Relaxed structures from a DFT study of these cases:
- an O vacancy with added N near the interface of HfO2 on Si(001)
- an O vacancy near the interface of HfO2 on Si(001)

They can include metastable forms and reference structures, such as a clean host or a free molecule. Learned potentials proposed many of the starting structures, and made any amorphous part.

A periodic cell (H4Hf39NO89Si104, charge -1), relaxed in r2SCAN:
237
Lattice="10.8885 0 0 0 10.8885 0 -0.3885 -0.5417 31.6355" pbc="T T T"
O 1.352 9.351 0.156
O 1.197 4.145 0.284
Si 7.651 8.39 0.382
Si 0.174 10.475 0.389
Si 5.388 10.731 0.442
Si 2.416 3.074 0.538
Si 10.876 5.191 0.649
Si 7.463 3.182 0.738
Si 5.843 4.975 0.717
Si 2.415 8.223 0.685
Si 1.245 1.312 1.672
Si 9.344 9.477 1.694
Si 6.56 1.346 1.861
Si 9.316 4.031 1.931
Si 3.989 4.105 1.923
Si 6.708 6.797 1.892
Si 3.947 9.509 1.878
Si 1.156 6.75 1.963
Si 8.035 -0.018 3.116
Si 10.74 2.603 3.145
Si 2.562 0.017 3.174
Si 5.295 8.127 3.228
Si 10.645 8.153 3.202
Si 5.232 2.664 3.289
Si 2.601 5.443 3.269
Si 8.061 5.475 3.298
Si 9.372 1.305 4.548
Si 1.205 4.017 4.53
Si 1.171 9.524 4.524
Si 6.681 9.517 4.529
Si 3.886 1.318 4.628
Si 6.64 4.068 4.581
Si 3.925 6.806 4.624
Si 9.396 6.807 4.656
Si 5.303 -0.041 5.92
Si 10.714 -0.036 5.931
Si 8.017 2.689 5.911
Si 10.77 5.399 5.93
Si 2.531 8.169 5.925
Si 8 8.17 5.949
Si 2.537 2.696 5.956
Si 5.28 5.42 5.96
Si 1.176 1.333 7.296
Si 6.651 1.33 7.293
Si 3.912 4.055 7.32
Si 9.38 4.053 7.273
Si 1.213 6.774 7.311
Si 6.645 6.799 7.297
Si 3.922 9.503 7.279
Si 9.363 9.505 7.322
Si 2.563 -0.021 8.627
Si 8.024 5.429 8.62
Si 7.998 -0.026 8.683
Si 5.286 2.686 8.665
Si 10.722 2.703 8.655
Si 2.566 5.419 8.694
Si 5.264 8.137 8.652
Si 10.72 8.128 8.669
Si 3.896 1.322 10.02
Si 9.37 1.353 10.021
Si 1.188 4.046 10.047
Si 6.667 4.085 9.981
Si 3.943 6.777 10.046
Si 9.363 6.756 10.034
Si 1.223 9.502 9.993
Si 6.608 9.493 10.032
Si -0.121 -0.007 11.344
Si 5.232 -0.036 11.396
Si 2.552 2.679 11.408
Si 8.024 2.753 11.351
Si 5.311 5.396 11.387
Si 10.729 5.411 11.42
Si 7.949 8.086 11.372
Si 2.569 8.15 11.373
Si 6.584 1.439 12.636
Si 9.361 9.495 12.592
Si 3.944 4.036 12.743
Si 1.253 6.771 12.742
Si 1.202 1.321 12.804
Si 9.369 4.059 12.806
Si 6.626 6.725 12.822
Si 3.886 9.477 12.803
Si 7.993 0.051 13.807
Si 10.693 8.149 13.969
Si 2.658 5.418 14.121
Si 2.552 -0.033 14.205
Si -0.113 2.731 14.178
Si 5.277 2.7 14.156
Si 7.991 5.358 14.222
Si 5.212 8.068 14.164
Si 6.681 9.597 15.139
Si 9.247 1.322 15.302
Si 9.468 6.761 15.415
Si 1.123 9.418 15.446
Si 1.337 4.077 15.532
Si 3.954 1.314 15.577
Si 6.577 4.039 15.646
Si 3.943 6.696 15.693
Si 8.111 8.35 16.419
Si 10.318 10.598 16.567
Si 5.551 -0.012 16.742
Si 0.342 5.853 16.712
Si 1.985 7.609 16.667
Si 7.683 2.293 16.784
Si 2.941 2.973 16.95
Si 5.116 5.143 17.224
O 9.167 9.484 17.195
O 6.65 1.095 17.325
O 6.959 7.689 17.307
N 4.042 3.953 17.809
O 10.548 0.418 18.035
H 8.394 2.821 17.975
O 4.998 9.896 17.955
H 2.139 8.04 18.075
O 2.234 2.209 18.22
O -0.027 5.406 18.221
O 5.824 5.806 18.569
Hf 5.978 8.004 19.029
Hf 9.193 10.239 19.317
O 7.711 8.973 19.403
Hf 0.957 1.374 19.471
O 1.652 10.273 19.545
O 3.907 7.911 19.571
Hf 3.671 10.024 19.692
O 10.544 2.834 19.79
O 8.58 6.168 19.848
O 8.048 0.913 19.891
O 4.289 1.109 19.89
Hf 3.918 3.241 19.98
Hf 10.107 4.858 19.966
O 5.97 3.039 20.057
O 10.115 8.746 20.279
Hf 6.824 4.994 20.438
O 2.451 4.562 20.473
O 5.481 9.782 20.615
O 8.488 3.793 20.652
O 10.446 0.365 20.803
Hf 6.202 1.001 20.752
O 6.518 7.171 20.782
O 4.793 5.096 21.002
O 2.047 1.96 21.065
Hf 3.329 6.63 21.117
Hf 8.404 7.855 21.181
Hf 9.197 2.026 21.379
O 0.339 5.267 21.544
Hf 0.845 9.572 21.466
O 1.503 7.644 21.572
O 2.934 10.103 21.628
O 7.657 9.86 21.875
O 7.305 1.978 22.186
O 4.003 2.918 22.207
Hf 1.689 3.793 22.257
O 4.396 7.7 22.312
O 9.121 6.321 22.422
O 6.867 4.945 22.49
O 5.252 0.513 22.627
O -0.225 2.82 22.559
Hf 3.219 0.922 22.694
Hf 5.714 9.117 22.705
O 10.147 8.703 22.817
O 3.029 5.455 22.917
Hf 0.148 6.748 22.99
Hf 4.982 4.506 23.177
O 1.012 -0.295 23.292
O 7.41 7.958 23.273
O 9.191 0.786 23.414
O 2.033 2.241 23.683
Hf 8.62 9.757 23.708
Hf 7.807 6.003 24.011
Hf 0.201 1.475 24.08
Hf 6.793 1.497 24.085
O 0.864 5.039 24.06
O 1.624 7.73 24.337
O 5.95 3.243 24.401
O 6.669 10.363 24.398
O 3.298 -0.236 24.465
O 5.698 5.986 24.508
O 4.969 8.592 24.734
O 9.928 6.654 24.838
Hf 2.614 5.997 24.93
O 3.638 4.235 25.069
O 8.538 4.412 25.21
Hf 1.655 9.594 25.223
O 0.236 2.858 25.535
O 5.145 1.33 25.596
O 8.848 9.613 25.704
O 0.734 0.408 25.802
O 7.987 1.515 25.776
Hf 10.511 4.804 25.755
O 7.641 7.022 25.855
Hf 4.781 10.273 25.86
Hf 5.664 7.256 26.075
Hf 4.388 3 26.37
O 1.407 5.652 26.537
O 3.652 6.832 26.485
Hf 9.402 7.77 26.56
O 0.34 8.716 26.72
O 3.057 9.487 26.764
Hf 7.798 3.292 26.852
O 5.935 4.189 26.891
O 6.23 9.209 27.037
Hf 8.004 -0.127 27.305
O 2.513 2.694 27.33
Hf 0.481 1.828 27.352
O 9.774 3.382 27.361
O 9.898 5.994 27.511
O 4.493 0.33 27.933
O 9.822 0.493 27.86
O 7.107 1.713 28.033
Hf 2.315 6.658 28.098
O 6.1 6.739 28.108
O 8.892 8.893 28.215
O 1.436 0.219 28.551
O 7.822 4.339 28.741
O 3.67 5.296 28.68
Hf -0.07 9.717 28.668
O 4.73 2.959 28.77
Hf 3.122 9.924 28.763
Hf 5.849 4.895 28.873
Hf 10.093 4.626 29.016
O 1.647 8.452 28.981
O 0.537 2.973 29.091
Hf 2.514 3.616 29.143
O 6.941 -0.437 29.184
O 1.199 5.362 29.183
Hf 6.382 8.486 29.16
Hf 5.628 1.169 29.27
O 4.408 8.489 29.276
O 7.495 7.367 30.492
O 10.218 10.226 30.509
O 4.47 0.016 30.681
O 2.782 2.435 30.739
O 5.371 4.869 30.799
H 7.292 2.296 30.9
O 9.776 5.115 30.917
H 2.679 6.999 31.169
O 6.115 9.039 31.607

A periodic cell (H4Hf39NO89Si104, net moment 1 μB), relaxed in r2SCAN:
237
Lattice="10.8885 0 0 0 10.8885 0 -0.3885 -0.5417 31.6355" pbc="T T T"
O 1.343 9.347 0.158
O 1.194 4.142 0.284
Si 7.646 8.387 0.379
Si 0.17 10.475 0.388
Si 5.377 10.724 0.432
Si 2.414 3.073 0.533
Si 10.874 5.189 0.647
Si 7.458 3.181 0.73
Si 5.838 4.973 0.714
Si 2.408 8.219 0.679
Si 1.243 1.311 1.667
Si 9.338 9.476 1.688
Si 6.551 1.343 1.847
Si 9.31 4.028 1.924
Si 3.985 4.104 1.92
Si 6.704 6.795 1.889
Si 3.94 9.505 1.872
Si 1.152 6.747 1.961
Si 8.027 -0.019 3.107
Si 10.735 2.601 3.137
Si 2.557 0.015 3.168
Si 5.29 8.124 3.221
Si 10.639 8.152 3.194
Si 5.227 2.661 3.281
Si 2.596 5.441 3.264
Si 8.056 5.472 3.292
Si 9.365 1.303 4.537
Si 1.199 4.014 4.521
Si 1.164 9.523 4.514
Si 6.674 9.516 4.52
Si 3.881 1.315 4.619
Si 6.635 4.065 4.573
Si 3.92 6.805 4.617
Si 9.391 6.805 4.647
Si 5.297 -0.043 5.912
Si 10.707 -0.038 5.922
Si 2.531 2.694 5.947
Si 8.012 2.687 5.903
Si 10.764 5.397 5.921
Si 2.525 8.168 5.917
Si 7.994 8.168 5.94
Si 5.274 5.417 5.952
Si 1.17 1.332 7.284
Si 6.645 1.328 7.282
Si 3.904 4.053 7.308
Si 9.375 4.051 7.262
Si 1.207 6.771 7.3
Si 6.64 6.797 7.285
Si 3.916 9.501 7.268
Si 9.356 9.503 7.311
Si 2.555 -0.024 8.619
Si 10.717 2.702 8.647
Si 8.019 5.428 8.612
Si 5.259 8.137 8.643
Si 7.991 -0.027 8.675
Si 5.279 2.684 8.656
Si 2.558 5.417 8.685
Si 10.714 8.126 8.661
Si 3.889 1.322 10.006
Si 9.365 1.352 10.008
Si 1.181 4.045 10.035
Si 6.659 4.084 9.968
Si 3.936 6.776 10.03
Si 9.356 6.756 10.023
Si 1.213 9.501 9.981
Si 6.602 9.491 10.021
Si -0.131 -0.008 11.338
Si 8.018 2.753 11.344
Si 5.224 -0.039 11.392
Si 2.546 2.675 11.402
Si 5.305 5.398 11.377
Si 10.721 5.409 11.417
Si 2.561 8.148 11.364
Si 7.944 8.088 11.371
Si 6.581 1.434 12.621
Si 9.359 9.492 12.588
Si 3.941 4.036 12.725
Si 1.247 6.769 12.728
Si 1.193 1.317 12.792
Si 9.36 4.058 12.797
Si 6.621 6.725 12.811
Si 3.877 9.473 12.79
Si 7.989 0.05 13.821
Si 10.692 8.148 13.975
Si 5.279 2.703 14.15
Si 2.655 5.416 14.117
Si 2.541 -0.039 14.2
Si -0.124 2.725 14.173
Si 7.978 5.358 14.223
Si 5.201 8.063 14.163
Si 6.659 9.599 15.129
Si 9.242 1.327 15.31
Si 9.458 6.758 15.405
Si 3.954 1.315 15.541
Si 1.324 4.077 15.507
Si 1.118 9.418 15.452
Si 6.569 4.038 15.642
Si 3.935 6.691 15.688
Si 8.094 8.351 16.438
Si 10.309 10.596 16.581
Si 0.336 5.853 16.721
Si 1.986 7.61 16.674
Si 5.541 -0.008 16.753
Si 7.678 2.301 16.796
Si 2.927 2.964 16.952
Si 5.101 5.131 17.243
O 9.152 9.482 17.188
O 6.638 1.103 17.313
O 6.935 7.682 17.301
N 4.024 3.937 17.805
O 4.984 9.9 17.946
O 10.534 0.405 18.047
H 8.378 2.83 17.991
O 2.179 2.156 18.148
H 2.149 8.034 18.081
O -0.028 5.396 18.22
O 5.812 5.796 18.574
Hf 5.973 7.997 19.053
Hf 9.191 10.238 19.339
O 7.714 8.962 19.394
Hf 0.958 1.374 19.48
O 3.908 7.912 19.574
O 1.651 10.271 19.55
Hf 3.669 10.029 19.703
O 10.544 2.833 19.789
O 8.582 6.16 19.846
O 8.051 0.917 19.89
O 4.303 1.109 19.883
Hf 10.109 4.855 19.98
O 5.987 3.038 20.062
Hf 3.94 3.243 20.052
O 10.118 8.741 20.289
O 2.464 4.574 20.479
Hf 6.837 4.986 20.459
O 5.49 9.773 20.608
O 8.5 3.793 20.677
O 10.45 0.365 20.81
Hf 6.211 0.987 20.762
O 6.522 7.16 20.788
O 4.805 5.088 21.021
O 2.071 1.981 21.05
Hf 3.332 6.631 21.132
Hf 8.409 7.853 21.192
Hf 9.202 2.02 21.396
O 0.346 5.272 21.549
Hf 0.851 9.571 21.477
O 1.514 7.645 21.578
O 2.942 10.103 21.631
O 7.673 9.861 21.864
O 7.306 1.969 22.195
O 4.025 2.91 22.219
Hf 1.689 3.802 22.269
O 4.406 7.702 22.318
O 9.129 6.326 22.422
O 6.879 4.943 22.504
O 5.252 0.498 22.628
O -0.217 2.823 22.559
Hf 3.22 0.911 22.716
Hf 5.721 9.118 22.718
O 10.163 8.71 22.828
O 3.036 5.455 22.925
Hf 0.157 6.754 23.001
Hf 4.994 4.513 23.201
O 1.034 -0.278 23.287
O 7.421 7.964 23.27
O 9.206 0.789 23.412
O 2.039 2.252 23.681
Hf 8.629 9.762 23.715
Hf 7.821 6.007 24.022
Hf 0.209 1.481 24.088
Hf 6.799 1.499 24.1
O 0.87 5.043 24.064
O 1.632 7.734 24.341
O 5.96 3.247 24.415
O 6.685 10.365 24.395
O 3.303 -0.233 24.476
O 5.712 5.995 24.514
O 4.979 8.601 24.738
O 9.934 6.658 24.841
Hf 2.621 6.002 24.942
O 3.651 4.242 25.077
O 8.547 4.417 25.215
Hf 1.66 9.593 25.24
O 0.249 2.863 25.541
O 5.152 1.33 25.599
O 8.862 9.619 25.707
O 0.738 0.41 25.804
O 8 1.519 25.778
Hf 10.52 4.808 25.764
O 7.651 7.033 25.856
Hf 4.783 10.276 25.876
Hf 5.673 7.263 26.082
Hf 4.399 3.003 26.38
O 1.415 5.661 26.545
O 3.661 6.843 26.487
Hf 9.41 7.775 26.568
O 0.35 8.718 26.728
O 3.061 9.495 26.775
Hf 7.807 3.297 26.858
O 5.945 4.194 26.896
O 6.237 9.213 27.041
Hf 8.014 -0.125 27.312
O 2.523 2.699 27.334
Hf 0.491 1.833 27.359
O 9.784 3.388 27.365
O 9.904 5.998 27.514
O 4.5 0.333 27.938
O 9.829 0.5 27.865
O 7.11 1.714 28.031
Hf 2.329 6.67 28.108
O 6.113 6.742 28.107
O 8.899 8.9 28.217
O 1.443 0.225 28.556
O 7.831 4.339 28.746
O 3.681 5.302 28.678
Hf -0.062 9.723 28.674
O 4.739 2.963 28.771
Hf 3.13 9.933 28.785
Hf 5.86 4.9 28.875
Hf 10.104 4.633 29.02
O 1.653 8.463 28.994
O 0.547 2.981 29.094
Hf 2.524 3.624 29.145
O 6.945 -0.434 29.191
O 1.209 5.372 29.188
Hf 6.382 8.488 29.162
Hf 5.636 1.174 29.273
O 4.406 8.476 29.265
O 7.493 7.363 30.49
O 10.216 10.234 30.511
O 4.452 -0.001 30.668
O 2.788 2.438 30.74
O 5.366 4.872 30.799
H 7.292 2.296 30.893
O 9.776 5.121 30.919
H 2.674 6.997 31.164
O 6.107 9.033 31.601

A periodic cell (H4Hf39NO89Si104, charge +1), relaxed in r2SCAN:
237
Lattice="10.8885 0 0 0 10.8885 0 -0.3885 -0.5417 31.6355" pbc="T T T"
O 1.332 9.369 0.166
O 1.178 4.157 0.272
Si 7.625 8.404 0.374
Si 0.149 10.488 0.387
Si 5.345 10.721 0.426
Si 2.407 3.099 0.523
Si 10.861 5.206 0.64
Si 7.439 3.193 0.729
Si 5.83 4.993 0.694
Si 2.387 8.234 0.698
Si 1.227 1.335 1.66
Si 9.313 9.496 1.692
Si 6.519 1.357 1.84
Si 3.97 4.135 1.914
Si 9.292 4.051 1.921
Si 6.683 6.813 1.886
Si 3.917 9.521 1.891
Si 1.124 6.764 1.972
Si 7.999 0.001 3.114
Si 10.719 2.625 3.139
Si 2.533 0.041 3.176
Si 5.275 8.142 3.234
Si 10.612 8.173 3.207
Si 5.203 2.685 3.281
Si 2.578 5.462 3.273
Si 8.036 5.493 3.296
Si 9.343 1.33 4.543
Si 1.179 4.037 4.535
Si 1.141 9.548 4.527
Si 6.653 9.537 4.539
Si 3.857 1.343 4.63
Si 6.613 4.087 4.581
Si 3.898 6.828 4.63
Si 9.363 6.828 4.664
Si 5.273 -0.015 5.931
Si 10.685 -0.009 5.939
Si 7.992 2.714 5.92
Si 10.742 5.422 5.941
Si 2.504 8.194 5.934
Si 2.51 2.719 5.97
Si 5.254 5.441 5.969
Si 7.971 8.192 5.971
Si 1.146 1.359 7.312
Si 6.623 1.358 7.303
Si 3.883 4.082 7.331
Si 9.351 4.078 7.287
Si 1.184 6.801 7.321
Si 6.611 6.819 7.318
Si 3.892 9.529 7.292
Si 9.337 9.536 7.337
Si 2.533 0.002 8.654
Si 7.972 0.009 8.707
Si 5.26 2.717 8.686
Si 10.693 2.732 8.683
Si 2.536 5.449 8.714
Si 7.996 5.451 8.652
Si 5.23 8.165 8.68
Si 10.696 8.158 8.693
Si 3.872 1.354 10.035
Si 6.636 4.107 10.018
Si 1.192 9.529 10.026
Si 6.588 9.519 10.048
Si 9.34 1.388 10.053
Si 1.155 4.085 10.068
Si 3.9 6.809 10.075
Si 9.332 6.793 10.055
Si 5.216 -0.009 11.424
Si 10.727 0.016 11.385
Si 2.522 2.709 11.431
Si 7.997 2.784 11.419
Si 5.287 5.441 11.424
Si 7.925 8.126 11.422
Si 2.527 8.176 11.434
Si 10.696 5.456 11.461
Si 6.569 1.433 12.689
Si 3.914 4.072 12.748
Si 9.339 9.518 12.658
Si 1.165 1.355 12.817
Si 1.182 6.819 12.812
Si 3.887 9.502 12.825
Si 9.332 4.131 12.856
Si 6.606 6.767 12.867
Si 7.979 0.049 13.945
Si 10.618 8.19 14.122
Si 2.531 -0.009 14.206
Si 5.26 2.742 14.177
Si -0.158 2.766 14.201
Si 2.624 5.448 14.154
Si 5.204 8.111 14.249
Si 7.97 5.447 14.322
Si 6.681 9.587 15.286
Si 9.237 1.384 15.382
Si 3.924 1.352 15.533
Si 1.276 4.117 15.522
Si 1.135 9.484 15.499
Si 9.319 6.895 15.627
Si 6.558 4.066 15.659
Si 3.91 6.715 15.717
Si 10.364 -0.198 16.647
Si 1.975 7.654 16.708
Si 5.495 0.039 16.8
Si 0.306 5.907 16.767
Si 7.64 2.341 16.85
Si 2.895 2.999 16.977
Si 7.943 8.455 17.012
O 6.562 7.542 17.089
Si 5.09 5.144 17.226
O 9.273 9.572 17.206
O 6.567 1.165 17.37
N 4.014 3.955 17.808
O 4.891 9.924 17.945
H 8.318 2.889 18.049
O 10.526 0.47 18.141
H 2.134 8.057 18.12
O 2.211 2.197 18.218
O 0.059 5.375 18.267
O 5.793 5.745 18.612
O 7.7 8.868 18.716
Hf 5.864 7.876 18.99
Hf 9.153 10.212 19.408
Hf 0.985 1.332 19.502
O 1.689 10.241 19.534
O 3.891 7.882 19.581
Hf 3.689 10.014 19.723
O 8.047 0.953 19.849
O 10.57 2.79 19.821
O 8.623 6.089 19.775
O 4.28 1.1 19.888
O 5.982 3.036 20.016
Hf 3.921 3.238 20.001
Hf 10.161 4.786 19.986
O 10.177 8.638 20.122
Hf 6.862 4.953 20.444
O 2.484 4.559 20.477
O 5.583 9.758 20.563
Hf 6.207 1.055 20.703
O 8.516 3.762 20.68
O 6.631 7.211 20.703
O 10.477 0.308 20.831
O 4.835 5.075 21.014
O 2.084 1.946 21.083
Hf 3.325 6.558 21.126
Hf 8.594 7.689 21.164
Hf 9.229 1.99 21.398
Hf 0.858 9.496 21.44
O 8.084 9.706 21.437
O 0.403 5.21 21.552
O 1.553 7.586 21.553
O 2.93 10.073 21.652
O 7.31 1.962 22.156
O 4.019 2.913 22.202
Hf 1.73 3.741 22.295
O 4.446 7.646 22.293
O 9.186 6.183 22.41
O 6.893 4.929 22.485
O 5.269 0.489 22.564
O -0.181 2.79 22.565
Hf 5.789 9.016 22.6
Hf 3.274 0.892 22.692
O 10.204 8.538 22.68
O 3.053 5.433 22.927
Hf 0.234 6.668 23.002
O 7.512 7.948 23.131
Hf 5.015 4.488 23.193
O 0.895 10.47 23.329
O 9.201 0.811 23.357
Hf 8.749 9.737 23.576
O 2.061 2.172 23.696
Hf 7.859 5.972 24.007
O 6.872 10.303 24.042
Hf 0.219 1.438 24.094
Hf 6.86 1.442 24.062
O 0.916 4.971 24.083
O 1.652 7.677 24.33
O 5.942 3.175 24.383
O 3.259 -0.261 24.459
O 5.741 5.986 24.49
O 5.068 8.659 24.68
O 9.967 6.615 24.813
Hf 2.656 5.963 24.961
O 3.686 4.207 25.07
O 8.559 4.393 25.205
Hf 1.618 9.555 25.226
O 0.247 2.83 25.533
O 5.232 1.221 25.576
O 8.947 9.597 25.572
O 0.76 0.394 25.817
O 8.03 1.47 25.751
Hf 10.544 4.782 25.766
O 7.679 7.057 25.78
Hf 4.676 10.235 25.899
Hf 5.71 7.283 26.035
Hf 4.455 2.937 26.336
O 3.7 6.865 26.454
Hf 9.439 7.766 26.523
O 1.448 5.65 26.553
O 0.368 8.685 26.728
O 3.011 9.487 26.795
Hf 7.838 3.267 26.864
O 5.972 4.149 26.865
O 6.26 9.243 26.971
Hf 8.02 -0.146 27.258
O 2.565 2.673 27.305
Hf 0.513 1.817 27.359
O 9.813 3.384 27.364
O 9.917 5.992 27.49
O 9.831 0.486 27.839
O 4.473 0.326 27.94
O 7.108 1.678 27.992
O 6.166 6.739 28.048
Hf 2.376 6.694 28.109
O 8.888 8.899 28.146
O 1.434 0.219 28.572
O 3.719 5.307 28.645
O 7.843 4.317 28.719
Hf -0.069 9.717 28.675
O 4.769 2.95 28.755
Hf 5.88 4.894 28.845
Hf 3.122 9.937 28.842
Hf 10.156 4.644 29.012
O 1.649 8.467 29.012
O 0.591 2.993 29.072
Hf 2.568 3.624 29.111
Hf 6.385 8.473 29.133
O 6.942 -0.455 29.16
O 1.249 5.389 29.175
O 4.397 8.43 29.183
Hf 5.646 1.153 29.26
O 7.482 7.383 30.481
O 10.192 10.216 30.5
O 4.41 -0.045 30.633
O 2.797 2.468 30.733
O 5.391 4.882 30.769
H 7.27 2.3 30.889
O 9.784 5.138 30.896
H 2.66 7.011 31.185
O 6.074 9.035 31.585

A periodic cell (H4Hf39NO89Si104, charge +1), relaxed in r2SCAN:
237
Lattice="10.8885 0 0 0 10.8885 0 -0.3885 -0.5417 31.6355" pbc="T T T"
O 1.277 9.302 0.149
O 1.172 4.117 0.259
Si 7.612 8.343 0.381
Si 0.135 10.457 0.417
Si 5.328 10.675 0.408
Si 2.382 3.039 0.542
Si 7.411 3.143 0.729
Si 5.799 4.941 0.722
Si 10.848 5.154 0.651
Si 2.351 8.183 0.678
Si 1.214 1.28 1.687
Si 9.292 9.444 1.69
Si 6.501 1.296 1.828
Si 9.276 3.986 1.914
Si 3.945 4.071 1.927
Si 6.664 6.759 1.895
Si 3.894 9.463 1.863
Si 1.11 6.71 1.97
Si 10.691 2.562 3.143
Si 7.973 10.826 3.105
Si 2.525 -0.026 3.177
Si 5.244 8.084 3.223
Si 10.592 8.112 3.198
Si 5.185 2.615 3.277
Si 2.55 5.4 3.271
Si 8.02 5.427 3.29
Si 9.318 1.257 4.535
Si 1.154 3.974 4.53
Si 1.124 9.479 4.518
Si 6.627 9.472 4.525
Si 3.845 1.274 4.63
Si 6.596 4.017 4.571
Si 3.874 6.759 4.621
Si 9.348 6.762 4.652
Si 5.255 -0.09 5.923
Si 10.66 -0.085 5.92
Si 7.968 2.636 5.904
Si 5.227 5.363 5.949
Si 10.719 5.354 5.928
Si 2.48 8.119 5.92
Si 7.948 8.122 5.943
Si 2.487 2.651 5.951
Si 1.123 1.285 7.284
Si 6.608 1.277 7.294
Si 3.862 4 7.322
Si 9.328 4.001 7.264
Si 1.163 6.724 7.309
Si 6.583 6.749 7.282
Si 3.871 9.45 7.274
Si 9.314 9.457 7.317
Si 2.504 -0.077 8.612
Si 10.675 2.654 8.645
Si 7.95 5.367 8.595
Si 7.954 -0.078 8.687
Si 5.229 2.615 8.666
Si 2.521 5.375 8.693
Si 5.216 8.09 8.651
Si 10.666 8.075 8.665
Si 3.85 1.228 10.022
Si 9.326 1.31 10.018
Si 1.15 3.988 10.035
Si 6.596 4.029 9.973
Si 9.28 6.696 9.996
Si 6.562 9.438 10.04
Si 1.171 9.455 9.988
Si 3.893 6.738 10.051
Si 10.719 -0.056 11.341
Si 7.955 2.698 11.337
Si 5.179 -0.127 11.435
Si 2.522 2.604 11.386
Si 5.249 5.344 11.388
Si 10.645 5.356 11.359
Si 7.89 8.013 11.37
Si 2.53 8.129 11.381
Si 6.52 1.392 12.642
Si 1.135 6.752 12.649
Si 9.299 9.44 12.569
Si 3.894 3.963 12.736
Si 1.191 1.251 12.79
Si 9.302 4.016 12.765
Si 6.563 6.656 12.837
Si 3.86 9.37 12.904
Si 7.88 -0.064 13.787
Si 10.667 8.144 13.949
Si 2.43 5.303 13.961
Si 10.681 2.641 14.085
Si 5.28 2.701 14.194
Si 7.973 5.335 14.214
Si 2.578 -0.022 14.258
Si 5.125 7.84 14.305
Si 9.216 1.21 15.201
Si 6.554 9.518 15.17
Si 1.109 4.048 15.441
Si 9.394 6.797 15.383
Si 1.155 9.376 15.425
Si 3.944 1.414 15.671
Si 6.672 3.979 15.696
Si 3.595 6.287 15.715
Si 8.123 8.419 16.436
Si 10.396 -0.27 16.494
Si 7.78 2.202 16.741
Si 0.214 5.853 16.662
Si 1.889 7.541 16.698
Si 5.55 0.012 16.781
Si 2.905 3.316 16.797
N 3.86 4.867 16.858
O 9.227 9.544 17.188
O 6.743 1.026 17.323
O 7.099 7.784 17.479
Si 5.42 4.723 17.64
O -0.207 0.532 17.927
H 8.533 2.729 17.906
H 2.075 7.911 18.121
O 5.052 9.925 18.051
O -0.091 5.387 18.188
O 2.524 2.715 18.335
O 5.342 3.502 18.732
O 5.873 5.947 18.657
Hf 5.998 8.097 19.088
Hf 9.307 10.348 19.213
Hf 1.07 1.56 19.36
O 7.685 9.248 19.512
O 1.754 10.472 19.47
O 3.89 7.921 19.603
Hf 3.699 10.057 19.723
O 10.601 2.936 19.806
O 8.158 0.992 19.853
O 8.674 6.368 19.883
O 4.605 1.069 20.048
Hf 10.11 4.954 19.951
Hf 3.949 3.18 20.211
O 10.176 8.869 20.218
O 8.414 3.878 20.509
O 2.541 4.604 20.506
Hf 6.916 5.276 20.517
O 10.551 0.503 20.716
O 5.413 9.566 20.742
Hf 6.446 0.463 20.857
O 6.613 7.288 20.878
O 2.172 2.038 20.994
O 4.934 4.947 21.036
Hf 3.278 6.623 21.124
Hf 8.531 8.01 21.228
Hf 9.193 2.112 21.319
O 0.386 5.357 21.513
Hf 0.859 9.687 21.458
O 1.542 7.724 21.569
O 2.923 10.156 21.633
O 7.235 1.954 22.047
O 7.6 9.956 21.954
O 4.199 2.833 22.265
Hf 1.645 3.855 22.282
O 9.162 6.401 22.425
O 4.415 7.558 22.368
O -0.25 2.89 22.546
O 6.953 5.051 22.522
O 5.311 0.348 22.721
O 10.12 8.777 22.743
Hf 3.298 0.906 22.761
O 3.063 5.399 22.922
Hf 5.692 8.973 22.851
Hf 0.186 6.816 23.016
Hf 5.086 4.528 23.243
O 0.995 -0.256 23.28
O 7.489 8.034 23.338
O 9.158 0.849 23.374
O 2.033 2.274 23.608
Hf 8.625 9.815 23.818
Hf 6.819 1.511 24.044
O 0.881 5.073 24.039
Hf 0.202 1.511 24.07
Hf 7.887 6.061 24.074
O 1.661 7.75 24.341
O 6.187 3.313 24.362
O 3.293 -0.203 24.498
O 5.765 6.04 24.539
O 6.736 10.386 24.557
O 9.969 6.706 24.847
O 4.957 8.624 24.771
Hf 2.664 5.999 24.952
O 3.734 4.238 25.1
O 8.594 4.469 25.222
Hf 1.668 9.6 25.296
O 5.117 1.421 25.526
O 0.293 2.887 25.523
O 8.961 9.646 25.746
O 0.715 0.429 25.78
O 8.021 1.533 25.755
Hf 10.557 4.821 25.779
O 7.685 7.086 25.892
Hf 4.813 10.343 25.896
Hf 5.698 7.286 26.146
Hf 4.361 2.996 26.487
O 1.454 5.674 26.537
O 3.683 6.857 26.488
Hf 9.457 7.779 26.624
Hf 7.803 3.3 26.814
O 0.394 8.716 26.751
O 3.085 9.528 26.779
O 5.942 4.187 26.905
O 6.229 9.216 27.061
Hf 8.025 -0.116 27.328
O 9.79 3.39 27.335
Hf 0.479 1.842 27.364
O 2.496 2.719 27.373
O 9.932 5.995 27.515
O 4.518 0.372 27.916
O 9.829 0.517 27.886
O 7.101 1.708 28.008
Hf 2.368 6.691 28.141
O 6.132 6.737 28.127
O 8.925 8.915 28.238
O 1.449 0.244 28.541
O 7.848 4.326 28.728
O 3.69 5.288 28.671
Hf -0.051 9.75 28.732
O 4.744 2.957 28.78
Hf 3.144 9.959 28.81
Hf 5.88 4.889 28.897
Hf 10.085 4.621 29.029
O 1.661 8.497 29.015
O 0.521 2.987 29.102
O 6.945 -0.438 29.197
Hf 2.492 3.641 29.194
O 1.211 5.386 29.18
O 4.361 8.421 29.196
Hf 6.351 8.485 29.207
Hf 5.661 1.18 29.296
O 7.47 7.325 30.484
O 10.209 10.271 30.536
O 4.413 -0.067 30.608
O 2.765 2.408 30.742
O 5.35 4.845 30.799
H 7.216 2.269 30.872
O 9.762 5.105 30.915
H 2.614 6.965 31.154
O 6.056 8.981 31.543
